Relaxed structures from a DFT study of one Mn atom on free-standing graphene with a four-atom hole (one C and its three neighbours) whose 6 rim atoms each carry one H

They can include metastable forms and reference structures, such as a clean host or a free molecule. Learned potentials proposed many of the starting structures, and made any amorphous part.

A slab (C68H6Mn, net moment 3 μB), relaxed in r2SCAN+rVV10:
75
Lattice="14.7285 0 0 -7.3642 12.7552 0 0 0 14" pbc="T T F"
H -5.439 12.648 5.649
H -6.319 11.146 5.678
C 2.552 0.13 6.495
H 0.438 1.719 6.526
C 8.525 10.486 6.524
H 6.094 11.516 6.545
C -4.907 9.861 6.771
C -3.669 10.621 6.797
C -3.628 12.074 6.759
C 2.523 1.526 6.865
C 1.329 2.228 6.865
C 7.303 9.808 6.889
C 6.098 10.49 6.884
C 4.939 0.009 7.099
C 9.825 8.474 7.11
C -2.447 9.915 7.084
C 4.936 1.428 7.249
C 3.722 2.163 7.231
C -2.45 8.501 7.228
C 7.351 8.45 7.249
C -1.223 10.625 7.226
C -1.214 12.048 7.246
C 1.244 3.554 7.309
C -3.678 7.782 7.251
C 8.594 7.767 7.263
C 4.906 9.899 7.323
C 7.37 0.001 7.409
C 6.146 2.126 7.432
C 3.697 3.558 7.443
C 8.596 6.37 7.44
C 11.048 6.372 7.412
C -1.225 7.792 7.386
C 0.001 8.502 7.423
C 0.003 9.919 7.386
C 7.369 1.416 7.471
C 6.142 3.543 7.533
C 0.004 4.238 7.538
C 2.467 4.261 7.473
C -2.454 5.664 7.499
C 0.001 5.654 7.533
C 7.366 5.664 7.538
C 9.822 5.665 7.475
C -1.227 6.375 7.49
C 1.23 6.375 7.536
C 1.23 7.792 7.51
C 6.131 7.773 7.456
C 2.456 8.501 7.54
C 4.906 8.487 7.485
C 2.467 9.926 7.539
C 1.229 10.63 7.492
C 3.694 10.632 7.548
C 1.232 12.047 7.5
C 9.813 0.003 7.634
C 8.585 2.128 7.574
C 8.591 3.543 7.578
C 4.921 4.256 7.556
C 7.365 4.25 7.565
C 9.814 4.256 7.576
C 12.268 4.254 7.631
C 2.458 5.671 7.584
C 4.914 5.665 7.613
C 3.684 6.375 7.624
C 6.138 6.364 7.562
C 3.68 7.789 7.59
C 9.807 1.421 7.66
C -1.233 3.53 7.743
C 11.037 3.551 7.659
C 3.689 12.057 7.75
C 11.015 2.143 7.756
C 12.224 1.445 8.008
Mn -5.489 11.693 8.001
C 12.193 0.043 8.08
C 13.424 2.173 8.073
H -0.405 1.635 8.338
H 5.743 12.289 8.351

A slab (C68H6Mn, net moment 3 μB), relaxed in r2SCAN+rVV10:
75
Lattice="14.7285 0 0 -7.3642 12.7552 0 0 0 14" pbc="T T F"
H -6.189 11.452 5.244
H 6.109 11.568 5.645
C 8.565 10.461 5.67
C 7.331 9.824 5.896
C 6.107 10.521 5.918
C -4.943 9.879 6.037
C 7.34 8.444 6.216
C -3.707 10.614 6.216
C 8.571 7.759 6.288
C 9.798 8.47 6.256
C -2.478 9.908 6.328
C 4.91 9.914 6.324
C 8.569 6.352 6.417
C -3.702 7.776 6.41
C 6.112 7.768 6.375
C -2.473 8.486 6.415
C 4.893 8.487 6.429
C -1.243 10.614 6.408
C -3.692 12.025 6.402
C -1.236 12.029 6.384
C -2.461 12.736 6.394
C -0.011 12.743 6.438
C 4.91 1.405 6.456
C 7.349 1.405 6.459
C 3.705 2.138 6.524
C 6.126 2.116 6.456
C 8.562 2.118 6.539
C 6.115 3.532 6.484
C 8.563 3.534 6.531
C 4.891 4.248 6.54
C 7.339 4.239 6.481
C 4.889 5.662 6.55
C 7.34 5.651 6.451
C 9.794 5.655 6.512
C 6.113 6.358 6.464
C 11.024 6.364 6.535
C -0.012 9.909 6.503
C 1.216 10.621 6.544
C 1.215 12.039 6.52
C 2.488 1.432 6.571
H 0.386 1.556 6.604
C 3.669 3.548 6.595
C 9.784 4.247 6.595
C 3.664 6.371 6.612
C -1.247 7.781 6.563
C 1.211 7.787 6.623
C 3.669 7.788 6.561
C -0.016 8.493 6.566
C 2.442 8.498 6.571
C 2.458 9.923 6.564
C 3.688 10.635 6.574
C 2.508 0.028 6.675
C 9.778 1.413 6.677
C 2.432 4.251 6.732
C -2.482 5.661 6.693
C 2.435 5.666 6.71
C -1.251 6.368 6.714
C 1.205 6.368 6.725
C 2.428 12.754 6.66
C 1.283 2.118 6.812
C 10.999 3.548 6.778
C -0.023 5.65 6.829
C 3.666 12.057 6.824
H -5.814 12.293 6.762
C 10.97 2.141 6.872
C 1.207 3.536 6.874
C 12.228 4.253 6.859
C -0.028 4.237 7.003
C -1.296 3.543 7.158
C 12.132 0.041 7.271
C 12.138 1.45 7.27
C 13.293 2.205 7.542
H 5.664 12.279 7.59
H -0.628 1.688 8.03
Mn 2.015 1 8.756

A slab (C68H6Mn, net moment 3 μB), relaxed in r2SCAN+rVV10:
75
Lattice="14.7285 0 0 -7.3642 12.7552 0 0 0 14" pbc="T T F"
H -6.339 11.262 5.713
H -5.566 12.604 5.718
C 2.549 0.134 6.424
H 0.423 1.716 6.401
C 8.518 10.473 6.423
H 6.085 11.522 6.398
C 1.312 2.227 6.746
C -4.934 9.877 6.651
C 6.087 10.498 6.744
C -3.694 10.631 6.699
C -3.662 12.081 6.652
C 2.511 1.52 6.76
C 7.299 9.812 6.758
C 4.91 0.012 7.004
C 9.804 8.488 7.003
C -2.471 9.924 6.963
C 3.703 2.167 7.135
C -3.698 7.794 7.136
C -2.469 8.509 7.103
C 7.334 8.456 7.133
C -1.244 10.631 7.103
C -1.24 12.052 7.136
C 4.911 1.431 7.16
C 1.226 3.553 7.182
C 8.575 7.778 7.158
C 4.895 9.908 7.179
C 7.345 0.005 7.294
C 6.124 2.131 7.333
C 3.678 3.563 7.332
C 2.448 4.265 7.348
C 8.576 6.378 7.333
C 11.028 6.383 7.295
C -1.244 7.799 7.252
C 6.113 7.78 7.33
C -0.017 8.508 7.284
C 4.89 8.494 7.346
C -0.017 9.924 7.251
C 7.345 1.421 7.362
C 6.121 3.549 7.426
C -0.016 4.243 7.402
C 4.901 4.262 7.443
C -2.474 5.673 7.371
C -0.018 5.659 7.394
C 2.439 5.676 7.447
C 7.347 5.671 7.426
C 9.802 5.675 7.362
C -1.246 6.381 7.355
C 1.211 6.381 7.394
C 6.119 6.372 7.442
C 1.212 7.798 7.366
C 3.663 7.797 7.446
C 2.439 8.507 7.393
C 2.45 9.933 7.392
C 1.21 10.636 7.353
C 3.677 10.64 7.399
C 1.21 12.053 7.369
C 9.793 0.009 7.497
C 9.786 1.427 7.529
C 8.563 2.134 7.456
C 8.57 3.55 7.463
C 11.016 3.558 7.531
C 7.345 4.257 7.455
C 9.793 4.264 7.457
C 12.248 4.262 7.499
C 4.894 5.672 7.488
C 3.665 6.382 7.488
C 10.994 2.151 7.62
C -1.254 3.537 7.605
C 3.669 12.064 7.603
C 12.175 0.049 7.936
C 12.203 1.452 7.868
C 13.404 2.178 7.938
H -0.428 1.645 8.221
H 5.721 12.295 8.22
Mn -5.523 11.684 8.287

A slab (C68H6Mn, net moment 3 μB), relaxed in r2SCAN+rVV10:
75
Lattice="14.7285 0 0 -7.3642 12.7552 0 0 0 14" pbc="T T F"
H -5.552 12.597 5.696
H -6.354 11.279 5.775
C 2.559 0.137 6.403
H 0.427 1.719 6.377
C 8.515 10.484 6.475
H 6.086 11.531 6.465
C -3.657 12.085 6.65
C 2.517 1.524 6.734
C 1.315 2.23 6.721
C -4.934 9.884 6.68
C -3.692 10.634 6.712
C 7.299 9.82 6.815
C 6.088 10.505 6.806
C 4.914 0.016 7.004
C 9.805 8.494 7.026
C -2.469 9.928 6.975
C 3.707 2.172 7.115
C -3.697 7.798 7.147
C -2.468 8.512 7.114
C -1.242 10.634 7.118
C -1.237 12.055 7.149
C 4.915 1.436 7.152
C 1.229 3.556 7.16
C 8.577 7.783 7.188
C 7.335 8.461 7.177
C 4.896 9.913 7.236
C 7.347 0.008 7.313
C 6.127 2.135 7.335
C 3.681 3.567 7.318
C 2.45 4.268 7.333
C 11.029 6.386 7.301
C -1.242 7.802 7.259
C -0.016 8.51 7.299
C -0.016 9.927 7.273
C 7.347 1.424 7.375
C 6.123 3.552 7.429
C -0.014 4.244 7.386
C 4.902 4.265 7.441
C -2.473 5.675 7.371
C -0.016 5.66 7.386
C 2.44 5.678 7.445
C 7.348 5.675 7.444
C 9.803 5.678 7.373
C -1.245 6.383 7.354
C 1.213 6.383 7.395
C 8.578 6.381 7.353
C 1.213 7.8 7.381
C 6.114 7.783 7.369
C 2.44 8.51 7.423
C 4.891 8.497 7.391
C 2.45 9.936 7.433
C 1.21 10.639 7.387
C 1.21 12.056 7.402
C 9.792 0.013 7.534
C 8.565 2.137 7.474
C 8.571 3.554 7.475
C 11.018 3.561 7.539
C 7.347 4.261 7.465
C 9.795 4.267 7.467
C 12.25 4.264 7.498
C 4.895 5.675 7.5
C 3.666 6.384 7.501
C 6.12 6.374 7.465
C 3.664 7.799 7.477
C 3.677 10.643 7.452
C 9.787 1.431 7.556
C 10.995 2.154 7.639
C -1.251 3.539 7.597
C 3.668 12.068 7.651
C 12.205 1.458 7.889
C 13.408 2.182 7.938
C 12.174 0.056 7.98
H -0.421 1.649 8.213
Mn -5.488 11.719 8.304
H 5.718 12.304 8.273

A slab (C68H6Mn, net moment 1 μB), relaxed in r2SCAN+rVV10:
75
Lattice="14.7285 0 0 -7.3642 12.7552 0 0 0 14" pbc="T T F"
H 1 2.218 5.251
C 1.169 2.103 6.341
H -5.735 12.225 6.253
C 2.531 0.014 6.505
C 2.467 1.383 6.537
Mn 14.189 0.834 6.635
C 3.68 2.106 6.737
C 4.909 1.397 6.807
C 6.137 2.106 6.849
C 3.667 3.519 6.8
C 6.127 3.518 6.826
C 4.891 4.223 6.844
C 7.358 4.228 6.827
C 9.822 5.655 6.818
C 8.594 6.343 6.846
C -3.675 6.372 6.848
C -3.665 12.027 6.788
C 7.368 1.401 6.944
C 1.186 3.525 6.867
C 8.588 3.527 6.872
C 2.418 4.225 6.898
C 9.811 4.246 6.878
C 4.899 5.643 6.946
C 7.361 5.641 6.853
C -2.449 5.681 6.938
C -3.671 7.785 6.898
C -2.438 12.735 6.853
C 8.592 2.112 6.972
C 2.445 5.647 7.044
C 6.127 6.342 6.952
C -1.221 6.383 7.037
C 8.605 7.749 6.975
C -1.217 7.798 7.038
C -2.444 8.496 6.987
C 9.826 8.47 6.981
C -2.45 9.918 6.999
C -3.677 10.619 6.993
C -1.21 10.623 7.02
C -1.209 12.034 6.979
C 0.018 12.745 7.032
C 11.03 3.562 7.057
C 0.001 4.247 7.13
C -2.466 4.275 7.082
C 0.007 5.671 7.094
C 1.234 6.375 7.09
C 3.68 6.356 7.061
C 6.137 7.747 7.13
C 1.244 7.801 7.146
C 0.017 8.504 7.113
C 0.022 9.918 7.117
C 9.811 1.42 7.17
C 3.692 7.773 7.2
C 7.383 8.414 7.175
C 2.472 8.504 7.244
C -4.905 9.88 7.189
C 1.252 10.626 7.228
C 1.246 12.043 7.185
C 9.832 0.001 7.312
C 11.008 2.172 7.259
C 4.923 8.468 7.289
C 2.49 9.928 7.349
C -1.264 3.603 7.368
C 7.415 9.766 7.552
C 4.953 9.879 7.579
C 8.635 10.449 7.622
C 3.715 10.64 7.563
C 3.687 12.069 7.614
C 12.168 1.547 7.767
C 6.211 10.431 7.803
C 13.36 2.309 7.919
C 12.184 0.145 7.957
H -6.104 11.461 8.004
H 6.346 11.417 8.176
H -0.571 1.953 8.579
H 5.476 12.571 8.749

A slab (C68H6Mn, net moment 1 μB), relaxed in r2SCAN+rVV10:
75
Lattice="14.7285 0 0 -7.3642 12.7552 0 0 0 14" pbc="T T F"
H 5.913 10.786 5.249
H -6.099 11.595 6.146
C 6.117 10.692 6.334
C 8.612 10.551 6.43
C 7.393 9.927 6.507
Mn 13.702 0.048 6.625
C 7.376 8.519 6.732
C -4.887 9.916 6.721
C 7.377 1.428 6.841
C 7.377 5.695 6.849
C 6.146 7.825 6.814
C 8.604 7.809 6.797
C -4.887 8.501 6.82
C 4.939 0.015 6.941
C 7.372 0.003 6.862
C 6.167 2.147 6.854
C 8.59 2.141 6.917
C 6.157 3.566 6.869
C 8.6 3.56 6.909
C 7.378 4.275 6.856
C 6.149 6.413 6.863
C 8.605 6.392 6.861
C 4.91 8.553 6.913
C 4.901 9.97 6.881
C -3.674 10.633 6.921
C -1.214 12.048 6.882
C 4.954 1.433 6.951
C 4.933 4.284 6.958
C 9.826 4.265 7.004
C 4.924 5.696 6.96
C 9.83 5.68 6.959
C -3.668 6.373 7.031
C -3.666 7.791 6.956
C -2.444 8.496 6.991
C -2.453 9.922 6.954
C 0 9.916 7.035
C -1.218 10.629 6.964
C 1.219 12.042 6.964
C 9.791 0.004 7.122
C 9.791 1.428 7.101
C 3.764 2.159 7.133
C 3.718 3.572 7.111
C 3.696 6.396 7.071
C -1.218 7.783 7.101
C 1.227 7.784 7.146
C 3.693 7.82 7.059
C 0.004 8.495 7.106
C 2.458 8.505 7.103
C 2.454 9.92 7.115
C 1.224 10.627 7.053
C -3.653 12.066 7.111
C 11.034 3.555 7.203
C -2.447 5.661 7.185
C 2.475 5.677 7.197
C -1.217 6.364 7.219
C 1.232 6.368 7.236
C 3.685 10.636 7.154
C 10.983 2.143 7.302
C 12.273 4.248 7.327
C 2.487 4.263 7.268
C 0.006 5.641 7.335
C 3.611 12.054 7.403
C 2.613 0.053 7.514
C 2.598 1.45 7.46
C 1.275 3.528 7.526
C 0.002 4.224 7.541
C -1.25 3.536 7.621
C 1.416 2.155 7.692
C 12.11 1.452 7.805
H -5.642 12.312 7.874
C 12.048 0.036 7.952
H 0.606 1.531 7.984
C 13.327 2.148 7.984
H 5.396 12.277 8.605
H -0.756 1.744 8.751

A slab (C68H6Mn, net moment 1 μB), relaxed in r2SCAN+rVV10:
75
Lattice="14.7285 0 0 -7.3642 12.7552 0 0 0 14" pbc="T T F"
H 1.241 2.318 5.41
H -6.153 11.37 5.516
H 6.139 11.484 5.855
C 8.598 10.406 6.001
C 7.363 9.773 6.241
C 6.134 10.456 6.203
Mn -0.563 1.025 6.408
C -4.923 9.864 6.444
C 1.198 2.149 6.508
C 4.94 9.892 6.644
C -3.692 10.619 6.636
C 7.365 8.422 6.659
C 9.817 8.467 6.744
C 2.466 1.412 6.795
C 3.689 2.127 6.848
C 8.595 7.75 6.794
C 6.133 7.753 6.833
C 4.916 8.474 6.833
C -2.465 9.921 6.785
C -3.684 12.037 6.771
C -2.45 12.744 6.828
C 2.494 0.05 6.882
C 4.91 1.407 6.89
C 3.669 3.537 6.921
C -3.684 7.787 6.922
C -2.454 8.501 6.895
C 0.01 9.925 6.939
C 2.486 9.935 6.923
C -1.225 10.629 6.864
C 1.247 10.633 6.948
C 3.724 10.647 6.878
C -1.217 12.041 6.852
C 0.014 12.751 6.93
C 7.369 1.407 6.989
C 6.137 2.113 6.962
C 6.127 3.525 6.998
C 2.421 4.247 7.041
C 4.894 4.234 6.985
C 7.357 4.232 7.048
C 7.36 5.643 7.004
C 4.901 5.653 7.019
C 6.129 6.345 6.97
C 8.591 6.347 6.978
C -1.229 7.806 7.034
C 1.235 7.809 7.042
C 3.688 7.785 6.977
C 0.006 8.513 7.004
C 2.465 8.51 6.965
C 1.249 12.048 6.967
H -5.808 12.296 7.033
C 8.592 2.116 7.096
C 8.586 3.532 7.119
C 1.189 3.556 7.053
C 2.444 5.668 7.12
C 9.814 5.661 7.09
C 1.227 6.387 7.141
C 3.678 6.37 7.052
C 11.044 6.379 7.076
C 3.726 12.053 7.111
C 2.48 12.752 7.086
C 9.821 1.416 7.179
C 9.808 4.251 7.187
C -2.458 5.687 7.198
C -1.23 6.395 7.188
C 11.028 3.559 7.333
C -0.001 4.26 7.341
C -0.001 5.686 7.253
C 11.02 2.152 7.364
C -2.465 4.278 7.367
C 12.267 0.051 7.476
C -1.257 3.589 7.58
C 12.219 1.453 7.683
H 5.73 12.236 7.908
C 13.397 2.22 7.97
H -0.539 1.8 8.59

A slab (C68H6Mn, net moment 1 μB), relaxed in r2SCAN+rVV10:
75
Lattice="14.7285 0 0 -7.3642 12.7552 0 0 0 14" pbc="T T F"
H 14.291 0.528 5.063
H -6.148 11.426 5.787
H 6.155 11.51 6.065
C 8.61 10.456 6.261
C 6.15 10.496 6.443
C 7.378 9.811 6.491
Mn -0.409 1.253 6.551
C -4.902 9.897 6.678
C -4.889 8.493 6.948
C 7.386 8.453 6.891
C 4.957 9.915 6.878
C -3.678 10.642 6.87
C 8.618 7.776 7.008
C -2.448 9.944 6.996
C -3.674 12.071 7.032
C 4.934 0.021 7.076
C 7.392 0.02 7.137
C -3.663 7.808 7.115
C 6.158 7.781 7.066
C -2.435 8.523 7.089
C 4.938 8.5 7.065
C 0.024 9.946 7.128
C 2.502 9.952 7.132
C -1.207 10.651 7.065
C 1.261 10.655 7.146
C 3.736 10.66 7.098
C -1.202 12.069 7.067
C 2.521 0.059 7.212
C 4.934 1.434 7.18
C 7.389 1.434 7.207
C 2.485 1.454 7.235
C 6.163 2.14 7.22
C 1.251 2.156 7.226
C 3.718 2.158 7.238
C 7.386 5.672 7.237
C 6.159 6.375 7.211
C 8.617 6.376 7.192
C -1.208 7.824 7.213
C 1.254 7.819 7.235
C 3.709 7.808 7.202
C 0.024 8.529 7.187
C 2.486 8.525 7.174
C 1.261 12.069 7.163
C 9.854 0.019 7.281
C 8.613 2.143 7.299
C 3.705 3.565 7.302
C 6.159 3.555 7.268
C 8.613 3.556 7.33
C 4.933 4.267 7.289
C 7.386 4.26 7.284
C 4.931 5.679 7.282
C 9.841 5.685 7.296
C -3.663 6.4 7.274
C 1.249 6.403 7.344
C 3.704 6.393 7.295
C 3.729 12.074 7.326
C 9.84 1.438 7.368
C 1.242 3.546 7.435
C 2.473 4.269 7.389
C 9.838 4.271 7.393
C -2.435 5.703 7.401
C 0.016 5.697 7.441
C 2.475 5.689 7.368
C -1.209 6.41 7.367
H -5.775 12.301 7.388
C 11.041 2.164 7.548
C 11.052 3.577 7.536
C -2.44 4.297 7.585
C 0.007 4.284 7.584
C 12.25 0.063 7.699
C 12.236 1.454 7.843
C -1.226 3.611 7.793
H 5.766 12.266 8.022
C 13.442 2.2 8.142
H -0.634 1.845 8.937

A slab (C68H6Mn, net moment 3 μB), relaxed in r2SCAN+rVV10:
75
Lattice="14.7285 0 0 -7.3642 12.7552 0 0 0 14" pbc="T T F"
H 5.929 10.813 5.248
H -6.089 11.622 6.179
C 6.128 10.714 6.334
C 8.62 10.572 6.445
C 7.402 9.947 6.508
Mn 13.729 0.072 6.634
C 7.384 8.537 6.719
C -4.879 9.934 6.729
C 7.378 0.019 6.837
C 7.383 1.444 6.812
C 6.174 2.163 6.826
C 6.164 3.582 6.84
C 7.386 4.291 6.824
C 7.385 5.711 6.821
C 6.156 6.43 6.838
C 8.613 6.409 6.837
C 6.154 7.842 6.795
C 8.613 7.826 6.783
C -4.879 8.518 6.813
C 4.946 0.032 6.933
C 4.96 1.45 6.935
C 8.598 2.157 6.886
C 8.608 3.576 6.878
C 4.939 4.3 6.934
C 4.931 5.713 6.936
C 9.839 5.696 6.935
C -3.658 7.807 6.945
C 4.918 8.571 6.897
C -2.445 9.939 6.95
C 4.909 9.988 6.87
C -3.666 10.65 6.928
C -1.207 12.064 6.866
C 1.225 12.058 6.941
C 9.834 4.281 6.977
C -3.66 6.389 7.014
C 3.701 7.837 7.042
C -2.436 8.513 6.982
C 0.007 9.933 7.02
C -1.211 10.645 6.952
C 1.231 10.644 7.034
C 9.797 0.021 7.098
C 9.798 1.444 7.074
C 3.771 2.175 7.129
C 3.726 3.588 7.099
C 3.704 6.413 7.052
C -1.21 7.799 7.091
C 1.235 7.8 7.134
C 0.012 8.511 7.094
C 2.466 8.522 7.087
C 2.461 9.937 7.098
C 3.692 10.653 7.139
C -3.643 12.083 7.122
C 11.043 3.572 7.18
C -2.438 5.677 7.172
C 2.483 5.693 7.184
C -1.208 6.38 7.209
C 1.24 6.385 7.228
C 10.991 2.159 7.277
C -2.447 4.263 7.312
C 2.495 4.279 7.262
C 0.015 5.657 7.331
C 3.617 12.071 7.385
C 2.63 0.07 7.548
C 2.613 1.468 7.489
C 1.287 3.546 7.544
C 0.011 4.24 7.545
C -1.242 3.552 7.613
C 1.435 2.176 7.745
C 12.113 1.468 7.785
C 12.051 0.054 7.936
H -5.617 12.328 7.924
C 13.334 2.16 7.969
H 0.645 1.562 8.102
H 5.396 12.297 8.593
H -0.767 1.759 8.752

A slab (C68H6Mn, net moment 3 μB), relaxed in r2SCAN+rVV10:
75
Lattice="14.7285 0 0 -7.3642 12.7552 0 0 0 14" pbc="T T F"
H -5.462 12.558 5.252
H 0.586 1.941 5.419
H -6.336 11.399 5.816
C 2.557 0.131 6.046
H 6.114 11.445 6
C 1.379 2.294 6.084
C 2.572 1.533 6.237
C 8.528 10.416 6.196
C -4.942 9.865 6.422
C 6.105 10.435 6.385
C -3.703 10.626 6.439
C -3.676 12.054 6.389
C 7.324 9.751 6.452
C 1.274 3.589 6.637
C 3.73 2.157 6.747
C 9.817 8.453 6.714
C -2.478 9.913 6.654
C -2.457 12.742 6.694
C 4.927 1.405 6.837
C -3.682 7.758 6.803
C 7.357 8.4 6.831
C -2.46 8.489 6.759
C 4.916 9.866 6.819
C -1.241 10.612 6.777
C -1.236 12.028 6.821
C 3.709 3.548 6.95
C 0.01 4.233 6.877
C 2.477 4.261 6.922
C 0.004 5.657 6.912
C 11.06 6.341 6.942
C -1.223 6.36 6.914
C 8.602 7.732 6.874
C -1.234 7.786 6.859
C -0.005 8.49 6.893
C -0.011 9.903 6.889
C 6.147 2.097 7.035
C -2.434 5.632 6.958
C 1.232 6.369 6.97
C 6.134 7.734 7.032
C 1.228 7.783 6.969
C 2.455 8.482 7.021
C 4.914 8.456 7.026
C 2.461 9.904 7.008
C 1.222 10.609 6.986
C 3.689 10.604 7.015
C 1.22 12.02 7.028
C -0.007 12.73 6.974
C 7.371 1.386 7.063
C -1.177 3.511 7.136
C 6.15 3.512 7.135
C -2.407 4.211 7.103
C 4.927 4.231 7.129
C 9.839 5.628 7.058
C 2.459 5.667 7.067
C 8.613 6.327 7.053
C 3.682 7.77 7.11
C 9.83 1.382 7.199
C 8.602 2.092 7.158
C 8.611 3.503 7.18
C 11.071 3.504 7.203
C 7.38 4.213 7.18
C 9.848 4.209 7.16
C 4.917 5.641 7.189
C 7.378 5.626 7.153
C 6.145 6.328 7.161
C 3.687 6.358 7.159
C 3.676 12.012 7.219
C 2.448 12.721 7.154
C 11.059 2.092 7.267
Mn 0.542 0.812 7.354
C 12.209 0 7.501
C 12.272 1.369 7.467
C -1.158 2.088 7.66
H 5.747 12.211 7.754
H -0.978 2.2 8.748
